Relaxed structures from a DFT study of interstitial H in amorphous Ga-Zn oxide (Ga:Zn = 1:2)

They can include metastable forms and reference structures, such as a clean host or a free molecule. Learned potentials proposed many of the starting structures, and made any amorphous part.

A periodic cell (Ga24HO84Zn48, charge +1), relaxed in r2SCAN:
157
Lattice="12.67 0 0 0 12.67 0 0 0 12.67" pbc="T T T"
Ga 0.558 9.094 0.168
Zn 3.427 10.569 0.154
O 6.876 11.466 0.173
O 6.812 7.973 0.355
O 11.808 10.238 0.595
Zn 5.904 0.423 0.678
O 4.143 12.248 0.793
Zn 8.866 3.786 0.937
Zn 7.185 6.139 0.882
O 11.809 0.866 1.001
Ga 9.966 0.581 1.125
Zn 10.345 9.139 1.148
Zn 1.048 6.002 1.202
Zn 6.944 9.835 1.178
Ga 10.345 6.24 1.28
Zn 4.34 5.683 1.399
O 8.874 2 1.534
O 1.137 7.959 1.599
Zn 12.042 11.716 1.871
O 8.757 5.518 1.978
O 2.859 10.199 1.997
O 2.673 5.37 2.136
O 11.97 5.622 2.067
O 8.744 9.772 2.086
H 9.054 10.696 2.257
O 5.895 6.181 2.427
O 6.167 1.068 2.457
O 10.113 12.039 2.523
O 10.516 7.755 2.575
Zn 4.372 11.272 2.572
O 5.826 9.952 2.763
Ga 2.189 8.823 2.907
Ga 7.708 1.852 3.005
Zn 5.618 7.994 3.219
O 0.539 11.516 3.298
Zn 7.419 5.256 3.404
Zn 12.259 7.431 3.353
Zn 12.043 4.421 3.584
Ga 2.778 4.586 3.749
O 3.688 8.057 3.712
Zn 4.877 1.627 3.768
O 7.144 3.398 3.799
Zn 9.206 8.397 3.829
O 3.818 12.542 3.919
Zn 1.942 12.578 3.851
O 3.687 3.058 4.08
O 0.794 8.774 4.166
O 8.59 0.955 4.339
O 1.091 4.004 4.387
O 7.317 8.219 4.413
Zn 6.829 10.239 4.399
Ga 9.861 12.031 4.362
O 10.524 3.788 4.481
Ga 0.041 10.415 4.685
O 10.889 10.354 4.726
O 12.059 6.27 4.989
O 8.472 10.967 5.1
Zn 10.175 2.118 5.199
O 8.158 5.608 5.216
O 1.293 0.974 5.307
O 2.956 5.67 5.307
Zn 2.224 2.569 5.353
Ga 3.664 7.431 5.414
Zn 10.112 5.338 5.515
O 10.823 0.388 5.574
O 5.601 1.179 5.721
Zn 7.484 3.759 5.685
O 5.381 6.773 5.728
Zn 4.426 12.136 5.733
Zn 0.987 5.436 5.785
O 9.726 8.102 5.802
Ga 7.206 7.077 5.906
O 5.657 10.686 5.866
Zn 7.561 0.881 5.986
Ga 9.546 9.905 6.206
O 0.989 10.952 6.183
Zn 11.532 7.548 6.369
O 8.751 2.608 6.649
Zn 4.644 5.151 6.574
O 2.789 8.147 6.808
Ga 1.471 12.664 6.834
O 5.957 3.781 6.884
O 3.175 2.883 7.025
Ga 4.863 2.178 7.088
O 3.277 12.537 7.237
Zn 1.661 9.578 7.327
Zn 11.201 12.487 7.34
O 10.632 5.87 7.373
Ga 6.612 10.835 7.397
O 7.608 12.427 7.523
O 8.023 9.616 7.58
O 10.593 10.621 7.579
O 0.996 5.252 7.737
O 7.479 6.72 7.715
O 0 8.397 7.657
O 0.231 0.321 8.143
Zn 2.263 6.868 8.112
Ga 9.699 2.826 8.231
O 3.794 5.631 8.221
O 11.48 3.262 8.312
Zn 2.572 4.014 8.407
Ga 11.94 5.028 8.411
Zn 9.297 6.768 8.405
Ga 11.58 9.467 8.639
O 10.079 1.051 8.718
O 5.647 1.912 8.748
Zn 6.743 3.53 8.722
O 5.504 10.747 8.834
Zn 3.739 11.601 8.871
Ga 8.541 0.127 9.031
O 2.269 10.275 9.095
Ga 8.768 9.696 9.247
O 10.107 8.373 9.297
Zn 12.189 1.593 9.409
O 8.559 3.688 9.386
Ga 6.69 6.416 9.351
O 5.854 4.825 9.909
O 9.279 11.327 9.938
O 5.38 7.468 10.016
Ga 4.043 5.723 10.126
O 11.824 5.77 10.092
O 2.55 7.077 10.089
Zn 5.683 9.505 10.22
O 12.014 10.118 10.236
Ga 5.566 0.965 10.308
O 2.973 4.147 10.272
O 8.326 6.523 10.267
Zn 1.011 11.179 10.287
O 7.33 0.334 10.436
O 4.019 0.006 10.466
Zn 2.755 8.967 10.509
O 7.644 9.566 10.746
Zn 0.992 6.356 10.905
Zn 11.024 7.503 10.904
O 12.431 2.651 11.033
Zn 8.747 4.744 11.022
O 12.633 12.64 10.976
Zn 11.102 11.419 11.339
Ga 8.062 11.583 11.493
Zn 11.809 4.366 11.613
Zn 1.952 3.466 11.683
Zn 5.716 3.866 11.725
Zn 8.223 7.928 11.672
O 4.365 9.3 11.656
O 12.661 7.708 11.828
O 5.354 1.955 11.917
O 1.766 10.093 11.875
Zn 5.155 7.588 12.041
Zn 3.431 0.803 12.144
Ga 0.194 1.283 12.235
O 4.573 5.704 12.159
O 0.919 4.976 12.27
O 9.63 12.19 12.336
O 7.374 4.501 12.481
O 10.171 4.783 12.479
O 1.919 1.811 12.609
O 9.921 7.608 12.586

A periodic cell (Ga24HO84Zn48, charge +1), relaxed in HSE06:
157
Lattice="12.67 0 0 0 12.67 0 0 0 12.67" pbc="T T T"
Ga 0.559 9.092 0.167
Zn 3.433 10.553 0.153
O 6.896 11.466 0.18
O 6.824 7.966 0.345
O 11.819 10.218 0.623
Zn 5.907 0.413 0.687
O 4.149 12.237 0.788
Zn 8.864 3.781 0.924
Zn 7.187 6.136 0.888
O 11.813 0.869 0.996
Ga 9.974 0.588 1.13
Zn 1.052 5.985 1.218
Zn 10.354 9.117 1.156
Zn 6.962 9.834 1.189
Ga 10.34 6.228 1.285
Zn 4.344 5.664 1.404
O 8.882 2 1.544
O 1.145 7.946 1.583
Zn 12.044 11.715 1.869
O 8.756 5.508 1.974
O 2.871 10.171 1.99
O 2.679 5.345 2.139
O 11.965 5.615 2.07
O 8.761 9.778 2.091
H 9.076 10.697 2.257
O 5.897 6.179 2.426
O 6.169 1.088 2.452
O 10.115 12.045 2.521
O 10.502 7.734 2.582
Zn 4.362 11.257 2.572
O 5.833 9.944 2.764
Ga 2.183 8.809 2.896
Ga 7.711 1.853 3.006
Zn 5.611 7.99 3.227
O 0.552 11.516 3.289
Zn 7.425 5.25 3.404
Zn 12.246 7.423 3.359
Zn 12.042 4.401 3.581
Ga 2.769 4.566 3.749
O 3.676 8.047 3.713
Zn 4.869 1.61 3.767
O 7.156 3.396 3.802
Zn 9.206 8.409 3.842
Zn 1.934 12.603 3.847
O 3.814 12.528 3.918
O 3.67 3.039 4.069
O 0.783 8.778 4.141
O 8.581 0.949 4.338
O 1.088 3.998 4.391
O 7.312 8.214 4.426
Zn 6.827 10.229 4.411
Ga 9.867 12.028 4.359
O 10.528 3.789 4.492
Ga 0.05 10.421 4.674
O 10.902 10.366 4.733
O 12.063 6.273 4.998
O 8.485 10.957 5.089
Zn 10.154 2.118 5.198
O 8.154 5.613 5.221
O 1.296 0.976 5.313
O 2.954 5.656 5.296
Zn 2.225 2.569 5.368
Ga 3.651 7.417 5.408
Zn 10.117 5.346 5.514
O 10.818 0.392 5.564
O 5.594 1.181 5.727
Zn 7.486 3.763 5.686
O 5.368 6.772 5.73
Zn 4.419 12.136 5.736
Zn 0.986 5.428 5.785
O 9.739 8.121 5.807
Ga 7.187 7.069 5.905
O 5.665 10.697 5.873
Zn 7.553 0.87 5.984
Ga 9.552 9.917 6.211
O 0.992 10.947 6.175
Zn 11.537 7.552 6.374
Zn 4.637 5.148 6.574
O 8.748 2.61 6.653
O 2.765 8.127 6.793
Ga 1.465 12.655 6.83
O 5.957 3.783 6.882
O 3.183 2.879 7.035
Ga 4.871 2.185 7.089
O 3.263 12.521 7.235
Zn 1.659 9.576 7.328
Zn 11.193 12.5 7.333
O 10.632 5.877 7.378
Ga 6.609 10.834 7.405
O 7.601 12.424 7.528
O 8.027 9.63 7.589
O 10.585 10.632 7.585
O 0.99 5.247 7.738
O 7.469 6.735 7.713
O 12.658 8.418 7.663
O 0.224 0.341 8.123
Zn 2.277 6.858 8.118
Ga 9.692 2.827 8.235
O 3.798 5.621 8.226
O 11.466 3.271 8.32
Zn 2.572 4.012 8.415
Ga 11.935 5.031 8.41
Zn 9.29 6.793 8.388
Ga 11.571 9.48 8.642
O 10.063 1.056 8.718
O 5.649 1.913 8.747
Zn 6.737 3.533 8.723
O 5.497 10.738 8.83
Zn 3.734 11.6 8.876
Ga 8.528 0.134 9.03
O 2.266 10.271 9.098
Ga 8.774 9.712 9.249
Ga 6.693 6.42 9.35
O 10.104 8.386 9.3
Zn 12.197 1.604 9.405
O 8.554 3.682 9.386
O 5.858 4.834 9.907
O 9.269 11.344 9.942
O 5.387 7.468 10.012
Ga 4.046 5.717 10.129
O 11.826 5.764 10.09
O 2.561 7.068 10.092
Zn 5.697 9.504 10.22
O 11.995 10.149 10.227
Ga 5.557 0.975 10.307
O 2.981 4.143 10.279
O 8.326 6.527 10.258
Zn 1.008 11.161 10.311
O 7.319 0.335 10.432
O 4.012 0.025 10.459
Zn 2.758 8.963 10.509
O 7.656 9.576 10.744
Zn 0.992 6.36 10.908
Zn 11.024 7.489 10.905
O 12.448 2.654 11.036
Zn 8.739 4.747 11.018
O 12.645 12.656 10.971
Zn 11.086 11.474 11.296
Ga 8.064 11.605 11.496
Zn 11.812 4.367 11.612
O 4.369 9.295 11.647
Zn 1.943 3.473 11.686
Zn 5.715 3.872 11.727
Zn 8.232 7.934 11.662
O 0.004 7.74 11.785
O 5.355 1.956 11.915
O 1.768 10.089 11.88
Zn 5.169 7.588 12.03
Zn 3.445 0.811 12.154
Ga 0.203 1.288 12.236
O 4.579 5.704 12.165
O 0.917 4.985 12.272
O 9.63 12.221 12.329
O 7.374 4.5 12.477
O 10.172 4.776 12.477
O 1.923 1.813 12.61
O 9.927 7.594 12.588

A periodic cell (Ga24O84Zn48), relaxed in r2SCAN:
156
Lattice="12.67 0 0 0 12.67 0 0 0 12.67" pbc="T T T"
Ga 0.519 9.094 0.229
Zn 3.423 10.559 0.184
O 6.862 11.431 0.199
O 6.772 7.959 0.377
O 11.782 10.255 0.646
Zn 5.908 0.383 0.721
O 4.132 12.244 0.827
Zn 7.193 6.158 0.922
O 11.834 0.901 1
Zn 8.895 3.82 0.981
Ga 9.988 0.596 1.17
Zn 1.031 6.005 1.239
Ga 10.356 6.322 1.331
Zn 10.237 9.319 1.339
Zn 7.062 9.859 1.309
Zn 4.348 5.693 1.439
O 8.884 2.021 1.555
O 1.121 7.96 1.658
Zn 12.088 11.761 1.909
O 8.771 5.55 2.016
O 2.875 10.174 2.024
O 11.962 5.578 2.069
O 2.67 5.367 2.156
O 8.651 9.585 2.296
O 6.164 1.095 2.47
O 5.894 6.184 2.472
O 10.587 7.76 2.618
Zn 4.369 11.264 2.609
O 10.252 12.137 2.581
O 5.804 9.967 2.816
Ga 7.713 1.866 3.018
Ga 2.2 8.816 2.951
Zn 5.624 8.016 3.252
O 0.602 11.488 3.316
Zn 7.426 5.275 3.44
Zn 12.282 7.455 3.415
Zn 12.021 4.424 3.603
Zn 4.886 1.634 3.801
O 7.146 3.409 3.818
Ga 2.76 4.582 3.769
O 3.689 8.03 3.751
Zn 9.13 8.397 3.793
Zn 1.96 12.589 3.894
O 3.831 12.55 3.952
O 3.68 3.058 4.102
O 0.83 8.776 4.236
O 8.579 0.955 4.35
O 1.076 3.989 4.406
Zn 6.898 10.245 4.393
Ga 9.867 12.008 4.357
O 10.517 3.794 4.532
O 7.246 8.204 4.512
Ga 0.069 10.424 4.72
O 10.926 10.378 4.786
O 12.066 6.266 5.026
Zn 10.16 2.112 5.219
O 8.486 11.007 5.181
O 1.298 0.977 5.346
O 8.139 5.598 5.268
O 2.929 5.652 5.336
Zn 2.224 2.575 5.383
Zn 10.095 5.357 5.547
Ga 3.66 7.405 5.453
O 10.801 0.388 5.603
O 5.611 1.173 5.747
Zn 7.475 3.739 5.71
Zn 0.971 5.414 5.818
O 5.348 6.718 5.808
O 9.732 8.105 5.784
Zn 4.448 12.124 5.76
O 5.691 10.693 5.873
Zn 7.579 0.828 6.002
Ga 7.165 7.054 5.968
Ga 9.572 9.898 6.22
O 1.026 10.959 6.216
Zn 11.519 7.56 6.388
Zn 4.607 5.095 6.612
O 8.739 2.592 6.68
O 2.783 8.134 6.842
O 5.954 3.756 6.918
Ga 1.49 12.668 6.874
O 3.188 2.894 7.05
Ga 4.867 2.149 7.124
O 3.302 12.556 7.272
O 10.624 5.883 7.409
Zn 1.655 9.566 7.361
Ga 6.624 10.815 7.418
Zn 11.204 12.477 7.351
O 8.035 9.603 7.614
O 10.598 10.616 7.618
O 7.588 12.427 7.579
O 12.662 8.398 7.688
O 0.986 5.234 7.772
O 7.475 6.708 7.771
Zn 2.254 6.855 8.142
O 0.23 0.326 8.162
Ga 9.683 2.821 8.258
O 11.462 3.266 8.334
O 3.777 5.615 8.258
Zn 2.56 4.001 8.448
Ga 11.925 5.031 8.446
Zn 9.293 6.762 8.464
Ga 11.574 9.461 8.684
O 10.078 1.049 8.755
O 5.639 1.907 8.791
Zn 6.734 3.53 8.755
O 5.497 10.709 8.843
Zn 3.748 11.586 8.901
Ga 8.548 0.111 9.073
O 2.26 10.278 9.129
O 10.108 8.368 9.341
Ga 8.761 9.684 9.286
Zn 12.167 1.59 9.427
O 8.552 3.691 9.418
Ga 6.689 6.417 9.411
O 5.854 4.818 9.951
O 5.351 7.452 10.045
O 9.277 11.314 9.985
O 11.817 5.779 10.124
O 2.534 7.073 10.114
Ga 4.039 5.723 10.161
Ga 5.574 0.958 10.348
O 2.982 4.135 10.304
O 8.319 6.535 10.323
Zn 5.679 9.501 10.263
O 12.01 10.107 10.284
Zn 1.004 11.171 10.329
O 7.337 0.33 10.479
Zn 2.723 8.961 10.55
O 4.034 12.657 10.499
O 7.631 9.553 10.773
Zn 0.977 6.355 10.931
O 12.443 2.666 11.036
Zn 11.009 7.52 10.979
O 12.625 12.639 10.993
Zn 8.737 4.749 11.063
Zn 11.117 11.394 11.43
Ga 8.069 11.579 11.544
Zn 1.96 3.479 11.721
Zn 11.803 4.37 11.653
O 4.335 9.297 11.668
Zn 5.715 3.868 11.772
Zn 8.231 7.952 11.757
O -0.001 7.702 11.874
O 1.739 10.087 11.927
O 5.348 1.951 11.95
Zn 5.139 7.591 12.075
Zn 3.448 0.805 12.172
Ga 0.206 1.297 12.233
O 4.547 5.697 12.191
O 0.919 4.978 12.3
O 9.632 12.205 12.379
O 7.369 4.502 12.532
O 10.164 4.807 12.492
O 1.931 1.812 12.62
O 9.931 7.671 12.644

A periodic cell (Ga24HO84Zn48, charge -1), relaxed in r2SCAN:
157
Lattice="12.67 0 0 0 12.67 0 0 0 12.67" pbc="T T T"
Zn 3.382 10.54 0.139
O 8.598 10.049 0.285
O 11.831 10.269 0.491
O 6.515 7.759 0.631
Zn 5.936 0.805 0.675
O 4.375 12.199 0.653
O 7.64 12.523 0.754
Zn 7.121 5.951 0.904
Ga 9.73 0.481 1.049
O 11.723 0.832 0.996
Zn 10.248 9.27 0.962
Zn 8.966 3.774 1.092
Zn 1.055 6.024 1.137
Ga 10.283 6.294 1.267
O 1.305 7.978 1.37
Zn 4.33 5.561 1.494
Zn 7.374 10.799 1.568
O 9.038 2.046 1.772
Zn 11.981 11.736 1.825
O 2.889 10.32 2.012
O 2.597 5.289 2.102
O 8.768 5.533 2.062
O 11.945 5.764 2.104
O 10.011 11.852 2.41
O 6.064 1.3 2.519
O 5.87 6.007 2.538
O 10.459 7.981 2.474
Zn 4.45 11.393 2.492
O 6.026 10.157 2.676
Zn 5.82 8.039 2.753
Ga 2.284 8.803 2.769
Ga 7.704 1.859 3.065
Zn 12.196 7.448 3.304
O 0.441 11.489 3.282
Zn 12.024 4.418 3.531
Zn 7.408 5.268 3.509
O 3.87 8.135 3.556
Ga 2.698 4.623 3.771
Zn 1.914 12.479 3.816
Zn 4.817 1.716 3.866
O 7.268 3.4 3.936
O 3.799 12.571 3.89
Zn 9.4 8.448 3.968
O 0.829 8.72 3.98
O 3.59 3.096 4.128
O 7.435 8.229 4.232
Ga 9.782 11.902 4.252
O 8.516 0.819 4.352
O 10.562 3.658 4.438
O 1.015 4.021 4.429
Zn 6.724 10.108 4.496
Ga 12.651 10.292 4.597
O 10.811 10.084 4.663
O 11.909 6.325 4.969
O 8.442 10.853 5.049
Zn 10.174 1.971 5.13
O 2.787 5.89 5.113
O 1.275 0.915 5.261
O 8.207 5.622 5.303
Ga 3.793 7.443 5.279
Zn 2.145 2.554 5.375
O 10.814 0.206 5.461
Zn 10.132 5.201 5.458
Zn 0.935 5.576 5.728
Zn 4.393 12.197 5.722
O 5.579 1.236 5.773
Zn 7.585 3.746 5.799
O 5.54 6.996 5.786
Ga 7.45 7.25 5.926
O 5.584 10.701 5.886
Zn 7.536 0.836 6.044
O 9.495 8.013 5.956
O 0.895 10.85 6.1
Ga 9.412 9.874 6.288
Zn 11.374 7.443 6.484
O 8.829 2.473 6.65
O 2.835 8.137 6.692
Ga 1.407 12.558 6.761
O 6.074 3.848 6.996
Ga 4.891 2.339 7.1
O 3.111 2.713 7.062
Zn 5.4 5.656 7.138
O 3.18 12.351 7.188
O 10.619 5.682 7.342
Zn 1.625 9.499 7.258
Zn 11.149 12.404 7.291
Ga 6.501 10.779 7.449
O 7.875 9.505 7.505
O 7.557 12.326 7.549
O 12.581 8.387 7.611
O 10.501 10.572 7.578
O 0.971 5.203 7.669
O 7.328 6.63 7.81
Zn 2.35 6.852 8.011
O 0.191 0.21 8.088
O 3.826 5.561 8.162
Ga 9.73 2.573 8.282
O 11.509 3.062 8.315
Zn 2.574 4.006 8.309
Ga 11.949 4.844 8.382
Zn 9.221 6.366 8.427
O 10.045 0.779 8.724
Ga 11.465 9.389 8.653
O 5.638 1.937 8.752
Zn 6.814 3.506 8.87
O 5.436 10.663 8.893
Zn 3.693 11.548 8.857
O 2.252 10.181 9.024
Ga 8.479 12.563 9.114
O 10.05 8.218 9.178
Ga 8.549 9.329 9.231
Zn 12.275 1.442 9.458
O 8.645 3.435 9.463
Ga 6.807 6.667 9.695
O 5.973 4.839 9.988
O 11.747 5.613 10.044
O 2.407 7.022 9.984
O 8.84 10.958 10.015
Ga 4.055 5.645 10.082
O 5.1 7.226 10.095
O 2.966 4.101 10.204
O 8.562 6.214 10.249
O 11.969 10.184 10.152
Zn 1.026 11.118 10.203
Ga 5.572 0.961 10.289
O 7.316 8.551 10.35
Zn 2.819 8.878 10.414
O 4.015 12.666 10.423
O 7.342 0.407 10.489
Zn 5.796 9.914 10.596
Zn 0.831 6.394 10.82
Zn 10.664 7.205 10.877
O 12.476 2.603 11.045
O 0.102 12.634 10.964
Zn 8.75 4.514 11.106
Zn 11.202 11.405 11.391
Zn 1.939 3.458 11.646
Zn 11.8 4.295 11.622
O 12.393 7.677 11.735
O 4.309 9.256 11.664
H 6.567 10.893 11.698
Ga 8.093 11.679 11.737
Zn 5.681 3.907 11.754
O 1.755 10.03 11.786
O 5.278 1.994 11.877
O 9.789 12.501 11.987
Zn 3.427 0.76 12.12
Zn 5.034 7.505 12.058
O 0.9 4.99 12.217
Zn 7.997 8.353 12.196
Ga 0.185 1.249 12.29
O 4.532 5.551 12.266
O 1.936 1.794 12.623
O 7.413 4.313 12.581
O 10.218 4.729 12.57
O 9.756 7.524 12.602
Ga 0.489 9.033 12.668

A periodic cell (Ga24HO84Zn48, charge -1), relaxed in HSE06:
157
Lattice="12.67 0 0 0 12.67 0 0 0 12.67" pbc="T T T"
Ga 0.496 9.031 0.003
Zn 3.393 10.524 0.135
O 8.608 10.044 0.288
O 11.838 10.262 0.501
O 6.524 7.747 0.619
Zn 5.936 0.799 0.681
O 4.371 12.194 0.654
O 7.636 12.514 0.758
Zn 7.123 5.942 0.907
O 11.736 0.835 0.991
Zn 10.255 9.255 0.963
Ga 9.743 0.484 1.061
Zn 8.962 3.764 1.067
Zn 1.055 6.013 1.15
Ga 10.277 6.283 1.269
O 1.304 7.97 1.366
Zn 4.333 5.541 1.497
Zn 7.348 10.782 1.539
O 9.035 2.042 1.77
Zn 11.989 11.742 1.829
O 2.9 10.291 2
O 2.6 5.272 2.104
O 8.769 5.517 2.053
O 11.937 5.759 2.106
O 10.032 11.871 2.421
O 6.065 1.335 2.51
O 5.876 6.002 2.534
O 10.44 7.972 2.482
Zn 4.433 11.38 2.492
O 6.024 10.15 2.681
Zn 5.816 8.03 2.766
Ga 2.279 8.791 2.764
Ga 7.707 1.855 3.067
Zn 12.176 7.447 3.311
O 0.465 11.487 3.272
Zn 12.02 4.397 3.522
Zn 7.418 5.252 3.502
O 3.856 8.12 3.557
Ga 2.688 4.609 3.768
Zn 1.907 12.514 3.82
Zn 4.813 1.706 3.864
O 7.283 3.393 3.942
O 3.797 12.564 3.89
Zn 9.403 8.477 3.986
O 0.822 8.723 3.963
O 3.576 3.083 4.116
O 7.43 8.23 4.25
Ga 9.797 11.897 4.258
O 8.509 0.81 4.353
O 10.566 3.662 4.449
O 1.01 4.015 4.425
Zn 6.725 10.112 4.499
Ga 12.664 10.299 4.586
O 10.828 10.093 4.658
O 11.909 6.332 4.977
O 8.46 10.832 5.034
Zn 10.156 1.973 5.13
O 2.78 5.875 5.105
O 1.274 0.923 5.272
O 8.209 5.625 5.3
Ga 3.778 7.428 5.275
Zn 2.148 2.558 5.388
O 10.809 0.213 5.461
Zn 10.141 5.215 5.458
Zn 0.929 5.564 5.723
Zn 4.392 12.196 5.723
O 5.575 1.238 5.776
Zn 7.586 3.752 5.8
O 5.523 6.983 5.778
Ga 7.43 7.236 5.913
O 5.596 10.711 5.893
Zn 7.532 0.838 6.048
O 9.501 8.026 5.966
O 0.905 10.851 6.09
Ga 9.401 9.876 6.305
Zn 11.378 7.454 6.488
O 8.825 2.476 6.655
O 2.817 8.123 6.681
Ga 1.404 12.555 6.761
O 6.074 3.844 6.995
Ga 4.894 2.338 7.104
O 3.12 2.72 7.069
Zn 5.387 5.644 7.128
O 3.174 12.351 7.184
O 10.62 5.69 7.347
Zn 1.624 9.5 7.257
Zn 11.141 12.414 7.293
O 7.879 9.521 7.521
Ga 6.5 10.783 7.457
O 12.572 8.406 7.619
O 10.498 10.579 7.576
O 7.557 12.325 7.553
O 0.961 5.196 7.666
O 7.323 6.648 7.796
Zn 2.353 6.846 8.015
O 0.188 0.225 8.076
O 3.823 5.559 8.162
Ga 9.723 2.572 8.286
O 11.495 3.07 8.326
Zn 2.57 4.009 8.315
Ga 11.941 4.847 8.382
Zn 9.218 6.405 8.411
O 10.03 0.781 8.723
Ga 11.458 9.405 8.656
O 5.64 1.932 8.751
Zn 6.81 3.503 8.869
O 5.435 10.669 8.893
Zn 3.691 11.555 8.855
O 2.253 10.188 9.023
Ga 8.471 12.564 9.117
O 10.048 8.234 9.187
Ga 8.547 9.338 9.243
Zn 12.282 1.445 9.461
O 8.637 3.421 9.466
Ga 6.806 6.664 9.68
O 5.97 4.84 9.979
O 11.753 5.614 10.041
O 2.412 7.023 9.982
O 8.828 10.966 10.023
Ga 4.06 5.643 10.075
O 5.106 7.215 10.09
O 11.954 10.206 10.148
O 2.97 4.107 10.209
O 8.553 6.215 10.226
Zn 1.021 11.104 10.218
Ga 5.57 0.964 10.289
O 7.318 8.55 10.35
O 4.01 0.013 10.417
Zn 2.823 8.88 10.407
O 7.334 0.399 10.49
Zn 5.803 9.916 10.593
Zn 0.835 6.397 10.821
Zn 10.681 7.211 10.879
O 12.492 2.605 11.048
O 0.113 12.641 10.971
Zn 8.745 4.523 11.093
Zn 11.219 11.419 11.415
Zn 11.807 4.298 11.617
Zn 1.937 3.469 11.652
O 12.406 7.697 11.715
O 4.315 9.249 11.653
H 6.567 10.893 11.723
Ga 8.101 11.69 11.745
Zn 5.681 3.91 11.751
O 1.758 10.023 11.788
O 5.282 1.992 11.876
Zn 5.045 7.499 12.048
O 9.791 12.507 12.002
Zn 3.442 0.772 12.126
O 0.899 5 12.218
Zn 8.005 8.356 12.197
Ga 0.199 1.256 12.291
O 4.541 5.548 12.273
O 1.943 1.801 12.626
O 7.414 4.311 12.569
O 10.22 4.722 12.561
O 9.765 7.512 12.604

A periodic cell (Ga24HO84Zn48, charge +1), relaxed in r2SCAN:
157
Lattice="12.67 0 0 0 12.67 0 0 0 12.67" pbc="T T T"
Ga 0.425 9.071 0.039
H 10.516 8.2 0.061
Zn 3.35 10.63 0.112
O 6.662 11.66 0.097
O 8.697 10.018 0.275
O 6.671 7.953 0.446
O 11.797 10.319 0.596
Zn 5.759 0.585 0.707
O 4.004 12.325 0.823
Zn 7.115 6.124 0.904
O 11.96 0.924 1.131
Zn 8.856 3.786 1.07
Zn 6.827 10.004 1.07
Ga 10.117 0.633 1.197
Zn 1.006 6.049 1.242
Ga 10.29 6.221 1.329
O 1.137 7.993 1.442
Zn 4.309 5.678 1.537
Zn 10.105 9.95 1.632
O 8.997 2.003 1.683
Zn 12.323 11.773 1.805
O 2.95 10.147 1.963
O 8.721 5.601 2.082
O 2.595 5.341 2.164
O 11.901 5.839 2.195
O 10.182 11.863 2.443
O 6.17 1.118 2.493
O 5.887 6.151 2.525
O 10.335 8.118 2.523
Zn 4.37 11.298 2.555
O 5.908 9.967 2.742
Ga 2.186 8.786 2.806
Ga 7.739 1.818 3.067
Zn 5.627 8.008 3.19
O 0.65 11.544 3.326
Zn 12.094 7.566 3.376
Zn 7.36 5.246 3.498
Zn 12.023 4.505 3.656
O 3.677 8.016 3.664
Zn 4.909 1.642 3.841
Ga 2.72 4.534 3.763
O 7.211 3.372 3.88
O 3.87 12.541 3.949
Zn 2 12.649 3.939
Zn 9.177 8.064 4.017
O 3.647 3.021 4.104
O 0.786 8.776 4.057
Ga 9.918 11.963 4.327
O 8.625 0.86 4.351
O 1.045 3.973 4.425
Zn 6.847 10.217 4.418
O 10.497 3.766 4.47
O 7.303 8.178 4.484
O 10.975 10.333 4.746
Ga 0.118 10.418 4.682
O 12.046 6.298 4.988
O 8.543 10.866 5.007
Zn 10.218 2.077 5.205
O 2.935 5.633 5.293
O 8.135 5.625 5.311
O 1.286 0.986 5.395
Zn 2.229 2.575 5.448
Ga 3.623 7.397 5.377
O 10.874 0.342 5.547
Zn 10.087 5.274 5.555
O 5.65 1.183 5.778
Zn 7.52 3.728 5.77
Zn 0.982 5.44 5.8
O 5.335 6.771 5.764
O 5.659 10.681 5.849
Zn 4.45 12.149 5.772
O 9.804 8.034 5.875
Zn 7.62 0.848 6.045
Ga 7.131 7.074 6.037
Ga 9.583 9.859 6.193
O 1.077 10.927 6.171
Zn 11.594 7.477 6.482
Zn 4.633 5.126 6.587
O 8.79 2.516 6.665
O 2.687 8.076 6.751
O 5.982 3.798 6.935
Ga 1.49 12.63 6.891
O 3.226 2.881 7.077
Ga 4.919 2.176 7.16
Zn 11.199 12.435 7.339
O 3.304 12.555 7.27
O 10.684 5.745 7.368
Zn 1.676 9.561 7.365
O 8.005 9.56 7.449
Ga 6.612 10.798 7.383
O 10.555 10.598 7.595
O 7.617 12.365 7.57
O 0.971 5.141 7.739
O 0.021 8.398 7.742
O 7.438 6.748 7.838
Zn 2.178 6.842 8.116
O 0.241 0.193 8.216
O 3.728 5.615 8.185
Ga 9.669 2.614 8.308
O 11.458 3.063 8.297
Ga 11.933 4.816 8.408
Zn 9.289 6.553 8.357
Zn 2.579 3.988 8.466
Ga 11.534 9.456 8.688
O 10.065 0.829 8.778
O 5.681 1.957 8.822
Zn 6.736 3.628 8.807
O 5.51 10.71 8.823
Zn 3.782 11.639 8.911
O 2.316 10.291 9.088
O 10.109 8.291 9.177
Ga 8.636 9.448 9.168
Ga 8.498 12.606 9.151
Zn 12.148 1.448 9.502
O 8.567 3.496 9.457
Ga 6.87 6.681 9.642
O 5.981 4.946 10.013
Ga 4.111 5.759 10.029
O 11.813 5.585 10.076
O 2.434 7.07 10.074
O 5.182 7.355 10.064
Zn 5.539 9.41 10.146
O 8.893 11.018 10.105
O 11.972 10.284 10.191
Zn 1.02 11.226 10.205
O 3.093 4.177 10.314
O 8.644 6.298 10.265
O 7.388 8.636 10.251
Ga 5.659 0.996 10.384
O 4.089 0.039 10.488
Zn 2.705 8.943 10.505
O 7.421 0.43 10.56
Zn 10.728 7.127 10.7
Zn 0.853 6.437 10.908
O 12.255 2.592 11.079
Zn 8.713 4.561 11.086
O 0.101 12.659 11.1
Zn 11.21 11.434 11.503
Zn 11.787 4.313 11.68
O 12.352 7.759 11.687
O 4.323 9.319 11.661
Zn 2.116 3.675 11.818
Zn 5.671 3.951 11.781
O 1.7 10.06 11.833
Ga 8.195 11.692 11.807
O 5.316 2.031 11.952
Zn 8.207 8.38 11.984
Zn 3.406 0.877 12.09
Zn 5.029 7.576 12.107
O 9.789 12.549 12.234
Ga 0.259 1.377 12.287
O 0.87 5.044 12.302
O 4.585 5.67 12.326
O 1.967 1.973 12.617
O 7.392 4.452 12.588
O 10.197 4.751 12.639
O 9.902 7.467 12.565
